Relaxed structures: Cmcm InVO4(011) on Fm-3m RbH(110)

2 cells of InVO4(011) on 5 of RbH(110), with [100] along [001]; the film is strained by +3.6% and −1.8% in the plane and −1.1% along its normal. The learned potential PET-MAD placed the film on the substrate, for up to three pairs of terminations. DFT then relaxed up to 6 Å on each side of the interface, with the rest of the substrate held and the rest of the film rigid, and the same atoms of each slab alone.

The interface (45 H, 28 In, 112 O, 45 Rb and 28 V atoms), relaxed in r2SCAN+rVV10:
258
Lattice="0 5.9607 0 -21.0742 0 0 0 0 50.4" pbc="T T F"
Rb -16.861 5.96 7.418
Rb -12.646 5.96 7.418
Rb -8.431 5.96 7.418
Rb -4.216 5.96 7.418
Rb -0.002 5.96 7.418
H -21.071 2.979 7.592
H -16.856 2.979 7.592
H -12.642 2.979 7.592
H -8.427 2.979 7.592
H -4.212 2.979 7.592
H -18.974 5.958 9.397
H -14.759 5.958 9.397
H -10.544 5.958 9.397
H -6.33 5.958 9.397
H -2.115 5.958 9.397
Rb -18.958 2.987 9.512
Rb -14.743 2.987 9.512
Rb -10.528 2.987 9.512
Rb -6.313 2.987 9.512
Rb -2.099 2.987 9.512
Rb -16.875 5.96 11.592
Rb -12.66 5.96 11.592
Rb -8.446 5.96 11.592
Rb -4.231 5.96 11.592
Rb -0.016 5.96 11.592
H -16.86 2.976 11.666
H -12.645 2.976 11.666
H -8.43 2.976 11.666
H -4.215 2.976 11.666
H -0.001 2.976 11.666
H -18.967 0 13.708
H -14.752 0 13.708
H -10.537 0 13.708
H -6.322 0 13.708
H -2.107 0 13.708
Rb -18.967 2.98 13.708
Rb -14.752 2.98 13.708
Rb -10.537 2.98 13.708
Rb -6.322 2.98 13.708
Rb -2.107 2.98 13.708
Rb -16.859 0 15.815
Rb -12.645 0 15.815
Rb -8.43 0 15.815
Rb -4.215 0 15.815
Rb 0 0 15.815
H -16.859 2.98 15.815
H -12.645 2.98 15.815
H -8.43 2.98 15.815
H -4.215 2.98 15.815
H 0 2.98 15.815
H -18.967 0 17.923
H -14.752 0 17.923
H -10.537 0 17.923
H -6.322 0 17.923
H -2.107 0 17.923
Rb -18.967 2.98 17.923
Rb -14.752 2.98 17.923
Rb -10.537 2.98 17.923
Rb -6.322 2.98 17.923
Rb -2.107 2.98 17.923
Rb -4.239 0.02 19.938
H -8.328 2.746 19.886
H -16.784 2.975 19.878
Rb -0.012 5.809 19.883
Rb -12.541 0.135 20.038
H -4.176 2.998 19.968
H -12.549 3.115 20.027
Rb -8.599 5.795 19.968
Rb -16.657 5.904 20.262
H -0.177 2.791 20.36
H -19.051 5.541 21.807
Rb -18.683 2.541 21.929
Rb -14.575 2.968 22.003
H -2.277 5.468 22.036
Rb -2.483 2.39 22.118
H -10.732 0.585 22.348
Rb -5.831 3.584 22.297
H -14.119 5.662 22.384
H -8.216 4.362 22.454
H -16.489 1.428 22.599
Rb -10.675 3.518 22.579
H -5.157 0.766 22.743
Rb -0.042 4.436 23.194
Rb -7.958 0.856 23.358
Rb -12.672 0.454 24.461
Rb -3.318 0.093 24.762
Rb -17.256 0.506 24.801
H -0.82 0.697 24.754
H -4.204 3.135 24.796
H -14.642 2.583 24.998
O -19.638 2.235 25.086
O -9.409 2.251 25.227
O -6.91 3.544 25.185
O -1.705 3.527 25.24
O -12.19 3.534 25.251
O -17.243 3.616 25.288
O -19.598 5.051 25.305
O -9.286 5.118 25.25
V -18.878 3.588 25.814
V -8.51 3.646 25.754
In -20.786 0.689 26.137
In -5.055 3.376 26.297
In -15.425 3.307 26.366
In -9.949 0.673 26.498
V -12.061 3.578 26.875
V -1.644 3.562 26.881
O -11.36 5.179 27.349
O -11.356 2 27.431
O -8.49 3.581 27.435
O -3.238 3.567 27.42
O -0.926 5.119 27.377
O -0.896 2.04 27.452
O -19.004 3.467 27.485
O -13.614 3.587 27.495
O -16.28 4.877 27.639
O -5.83 4.931 27.608
O -14.032 0.559 27.679
O -3.559 0.565 27.688
O -16.423 1.925 27.672
O -5.909 2.003 27.66
O -19.345 0.573 27.789
O -8.444 0.564 27.91
V -15.606 0.449 28.236
V -5.132 0.493 28.224
In -12.22 0.555 28.837
In -1.683 0.553 28.822
In -17.504 3.471 28.89
In -6.961 3.517 28.875
V -19.376 0.529 29.446
V -8.717 0.542 29.556
O -15.687 0.468 29.887
O -10.344 0.537 29.875
O -5.191 0.492 29.875
O -20.954 0.521 29.956
O -18.62 4.97 30.031
O -18.635 2.033 30.066
O -8.04 2.077 30.119
O -8.026 4.973 30.123
O -13.093 1.984 30.232
O -2.568 1.985 30.232
O -13.071 5.058 30.241
O -2.556 5.052 30.24
O -10.782 3.513 30.311
O -0.248 3.511 30.321
O -15.998 3.507 30.373
O -5.465 3.52 30.373
V -12.368 3.514 30.805
V -1.831 3.514 30.805
In -14.231 0.541 31.42
In -3.694 0.541 31.42
In -19.499 3.522 31.418
In -8.962 3.522 31.418
V -16.094 3.53 32.035
V -5.557 3.53 32.035
O -17.673 3.448 32.53
O -7.136 3.448 32.53
O -12.445 3.509 32.469
O -1.908 3.509 32.469
O -15.348 2.009 32.604
O -4.811 2.009 32.604
O -15.393 5.073 32.601
O -4.856 5.073 32.601
O -20.386 2.054 32.811
O -9.849 2.054 32.811
O -20.34 4.949 32.815
O -9.803 4.949 32.815
O -18.062 0.606 32.885
O -12.754 0.555 32.947
O -7.525 0.606 32.885
O -2.217 0.555 32.947
V -19.642 0.534 33.381
V -9.105 0.534 33.381
In -16.236 0.542 33.994
In -5.699 0.542 33.994
In -10.967 3.522 33.996
In -0.43 3.522 33.996
V -12.83 0.549 34.611
V -2.293 0.549 34.611
O -19.719 0.529 35.045
O -9.182 0.529 35.045
O -14.409 0.468 35.106
O -3.872 0.468 35.106
O -12.129 2.092 35.177
O -1.592 2.092 35.177
O -12.085 4.989 35.18
O -1.548 4.989 35.18
O -17.077 1.969 35.391
O -6.54 1.969 35.391
O -17.123 5.034 35.387
O -6.586 5.034 35.387
O -20.028 3.535 35.523
O -9.491 3.535 35.523
O -14.799 3.586 35.461
O -4.262 3.586 35.461
V -16.378 3.514 35.957
V -5.841 3.514 35.957
In -18.241 0.541 36.572
In -7.704 0.541 36.572
In -12.973 3.522 36.57
In -2.436 3.522 36.57
V -20.104 3.53 37.187
V -9.567 3.53 37.187
O -16.455 3.511 37.615
O -5.918 3.511 37.615
O -11.151 3.524 37.671
O -0.614 3.524 37.671
O -19.39 1.993 37.779
O -8.853 1.993 37.779
O -19.391 5.059 37.791
O -8.854 5.059 37.791
O -13.837 2.063 37.907
O -3.3 2.063 37.907
O -13.828 4.975 37.917
O -3.291 4.975 37.917
O -16.737 0.539 38.066
O -11.509 0.546 38.136
O -6.2 0.539 38.066
O -0.972 0.546 38.136
V -13.123 0.542 38.505
V -2.585 0.542 38.505
In -14.922 3.52 39.087
In -4.385 3.52 39.087
In -20.245 0.547 39.261
In -9.708 0.547 39.261
V -16.803 0.54 39.717
V -6.266 0.54 39.717
O -13.308 0.544 40.145
O -2.771 0.544 40.145
O -18.369 0.541 40.255
O -7.832 0.541 40.255
O -16.058 2.054 40.271
O -5.521 2.054 40.271
O -16.06 4.984 40.268
O -5.523 4.984 40.268
O -13.567 3.521 40.662
O -3.03 3.521 40.662
O -21.066 1.945 40.751
O -10.529 1.945 40.751
O -21.065 5.104 40.752
O -10.528 5.104 40.752
O -18.701 3.522 41.15
O -8.164 3.522 41.15
V -20.415 3.524 41.399
V -9.878 3.524 41.399
In -16.785 3.519 41.636
In -6.248 3.519 41.636
In -11.918 0.543 41.747
In -1.381 0.543 41.747
V -13.577 3.521 42.339
V -3.04 3.521 42.339
O -12.759 2.103 42.822
O -2.222 2.103 42.822
O -12.763 4.943 42.819
O -2.226 4.943 42.819
O -15.263 3.518 42.904
O -4.726 3.518 42.904
O -20.669 3.522 42.953
O -10.132 3.522 42.953

The strained slab of Cmcm InVO4(011) alone (28 In, 112 O and 28 V atoms), relaxed in r2SCAN+rVV10:
168
Lattice="0 5.9607 0 -21.0742 0 0 0 0 32" pbc="T T F"
O -17.238 3.517 7.104
O -11.803 3.514 7.073
O -6.701 3.517 7.104
O -1.265 3.514 7.073
O -19.739 2.097 7.186
O -9.202 2.097 7.186
O -19.74 4.936 7.185
O -9.203 4.936 7.185
V -18.923 3.517 7.665
V -8.386 3.517 7.665
In -20.574 0.535 8.266
In -10.037 0.535 8.266
In -15.7 3.52 8.36
In -5.163 3.519 8.359
V -12.069 3.515 8.625
V -1.532 3.515 8.625
O -13.785 3.517 8.861
O -3.248 3.517 8.861
O -11.421 1.938 9.27
O -0.884 1.938 9.27
O -18.922 3.518 9.344
O -8.385 3.518 9.344
O -11.42 5.091 9.27
O -0.883 5.091 9.27
O -14.112 0.537 9.748
O -3.575 0.537 9.748
O -16.424 2.052 9.724
O -5.887 2.052 9.724
O -16.424 4.988 9.723
O -5.887 4.988 9.723
O -19.171 0.533 9.858
O -8.634 0.533 9.858
V -15.681 0.54 10.281
V -5.144 0.54 10.281
In -12.236 0.532 10.747
In -1.699 0.532 10.747
In -17.559 3.521 10.91
In -7.021 3.521 10.91
V -19.356 0.538 11.499
V -8.819 0.538 11.499
O -20.971 0.533 11.874
O -15.748 0.542 11.934
O -10.434 0.533 11.874
O -5.211 0.542 11.934
O -18.649 2.063 12.085
O -8.112 2.063 12.085
O -18.637 4.981 12.098
O -8.1 4.981 12.098
O -13.094 1.985 12.212
O -2.557 1.985 12.212
O -13.096 5.045 12.221
O -2.559 5.045 12.221
O -10.792 3.518 12.325
O -0.255 3.518 12.325
O -16.026 3.53 12.381
O -5.489 3.53 12.381
V -12.378 3.513 12.81
V -1.841 3.513 12.81
In -14.241 0.54 13.425
In -3.704 0.54 13.425
In -19.509 3.521 13.424
In -8.972 3.521 13.424
V -16.104 3.529 14.041
V -5.567 3.529 14.041
O -17.683 3.447 14.536
O -7.146 3.447 14.536
O -12.455 3.508 14.475
O -1.918 3.508 14.475
O -15.358 2.007 14.61
O -4.821 2.007 14.61
O -15.403 5.072 14.607
O -4.866 5.072 14.607
O -20.396 2.053 14.816
O -9.859 2.053 14.816
O -20.35 4.948 14.821
O -9.813 4.948 14.821
O -18.072 0.605 14.891
O -7.535 0.605 14.891
O -12.764 0.554 14.953
O -2.227 0.554 14.953
V -19.652 0.532 15.386
V -9.115 0.532 15.386
In -16.246 0.54 16
In -5.709 0.54 16
In -10.977 3.521 16.002
In -0.44 3.521 16.002
V -12.84 0.548 16.617
V -2.303 0.548 16.617
O -19.729 0.528 17.051
O -14.419 0.467 17.112
O -9.192 0.528 17.051
O -3.882 0.467 17.112
O -12.139 2.091 17.183
O -1.602 2.091 17.183
O -12.095 4.988 17.186
O -1.558 4.988 17.186
O -17.087 1.968 17.397
O -6.55 1.968 17.397
O -17.133 5.033 17.392
O -6.596 5.033 17.392
O -20.038 3.534 17.529
O -9.501 3.534 17.529
O -14.809 3.585 17.467
O -4.272 3.585 17.467
V -16.388 3.513 17.962
V -5.851 3.513 17.962
In -18.251 0.54 18.578
In -7.714 0.54 18.578
In -12.983 3.521 18.576
In -2.446 3.521 18.576
V -20.114 3.529 19.193
V -9.577 3.529 19.193
O -16.465 3.509 19.62
O -5.928 3.509 19.62
O -11.161 3.523 19.677
O -0.624 3.523 19.677
O -19.4 1.992 19.785
O -8.863 1.992 19.785
O -19.401 5.058 19.797
O -8.864 5.058 19.797
O -13.847 2.061 19.913
O -3.31 2.061 19.913
O -13.838 4.974 19.923
O -3.301 4.974 19.923
O -16.747 0.538 20.072
O -11.519 0.545 20.142
O -6.21 0.538 20.072
O -0.982 0.545 20.142
V -13.133 0.541 20.511
V -2.595 0.541 20.511
In -14.932 3.518 21.093
In -4.395 3.518 21.093
In -20.255 0.546 21.267
In -9.718 0.546 21.267
V -16.813 0.539 21.723
V -6.276 0.539 21.723
O -13.318 0.543 22.151
O -2.781 0.543 22.151
O -18.379 0.54 22.261
O -7.842 0.54 22.261
O -16.068 2.053 22.277
O -5.531 2.053 22.277
O -16.07 4.982 22.274
O -5.533 4.982 22.274
O -13.577 3.519 22.668
O -3.04 3.519 22.668
O -10.539 1.943 22.757
O -0.002 1.943 22.757
O -10.538 5.102 22.758
O -0.001 5.102 22.758
O -18.711 3.52 23.155
O -8.174 3.52 23.155
V -20.425 3.523 23.405
V -9.888 3.523 23.405
In -16.795 3.518 23.641
In -6.258 3.518 23.641
In -11.928 0.542 23.753
In -1.391 0.542 23.753
V -13.587 3.52 24.345
V -3.05 3.52 24.345
O -12.769 2.102 24.828
O -2.232 2.102 24.828
O -12.773 4.941 24.825
O -2.236 4.941 24.825
O -15.273 3.517 24.91
O -4.736 3.517 24.91
O -20.678 3.521 24.959
O -10.141 3.521 24.959
